Relaxed structures from a DFT study of these cases:
- bulk tetragonal (P4mm) BaTiO3; stress-free
- bulk fcc Ag; stress-free
- a shorted capacitor of tetragonal (P4mm) BaTiO3 (001) between Ag(001) electrodes; 17 cation planes thick, ending in BaO, fcc Ag strained to fit the film, abrupt single-domain model

They can include metastable forms, forms that only their symmetry keeps from distorting, and reference structures, such as a clean host or a free molecule. Many lattices were held, and may come from another functional. Learned potentials proposed many of the starting structures, and made any amorphous part.

A periodic stack of film and electrode (10 Ag, 9 Ba, 25 O and 8 Ti atoms), relaxed in r2SCAN+rVV10 with its third lattice vector free:
52
Lattice="3.9652 0 0 0 3.9652 0 0 0 46.6015" pbc="T T T"
Ba 0 0 0.076
O 1.983 0 1.922
O 0 1.983 1.922
Ti 1.983 1.983 1.976
O 1.983 1.983 3.894
Ba 0 0 3.992
O 1.983 0 5.947
O 0 1.983 5.947
Ti 1.983 1.983 6.034
O 1.983 1.983 7.921
Ba 0 0 7.998
O 1.983 0 9.972
O 0 1.983 9.972
Ti 1.983 1.983 10.064
O 1.983 1.983 11.947
Ba 0 0 12.021
O 1.983 0 13.997
O 0 1.983 13.997
Ti 1.983 1.983 14.089
Ba 0 0 16.045
O 1.983 1.983 15.972
O 1.983 0 18.024
O 0 1.983 18.024
Ti 1.983 1.983 18.117
O 1.983 1.983 19.999
Ba 0 0 20.071
O 1.983 0 22.049
O 0 1.983 22.049
Ti 1.983 1.983 22.142
O 1.983 1.983 24.024
Ba 0 0 24.096
O 1.983 0 26.079
O 0 1.983 26.079
Ti 1.983 1.983 26.171
O 1.983 1.983 28.047
Ba 0 0 28.121
O 1.983 0 30.143
O 0 1.983 30.143
Ti 1.983 1.983 30.233
Ba 0 0 32.142
O 1.983 1.983 32.062
Ag 1.983 1.983 35.309
Ag 0 0 35.471
Ag 1.983 0 37.479
Ag 0 1.983 37.479
Ag 0 0 39.571
Ag 1.983 1.983 39.579
Ag 1.983 0 41.678
Ag 0 1.983 41.678
Ag 0 0 43.577
Ag 1.983 1.983 44.159
O 1.983 1.983 46.506
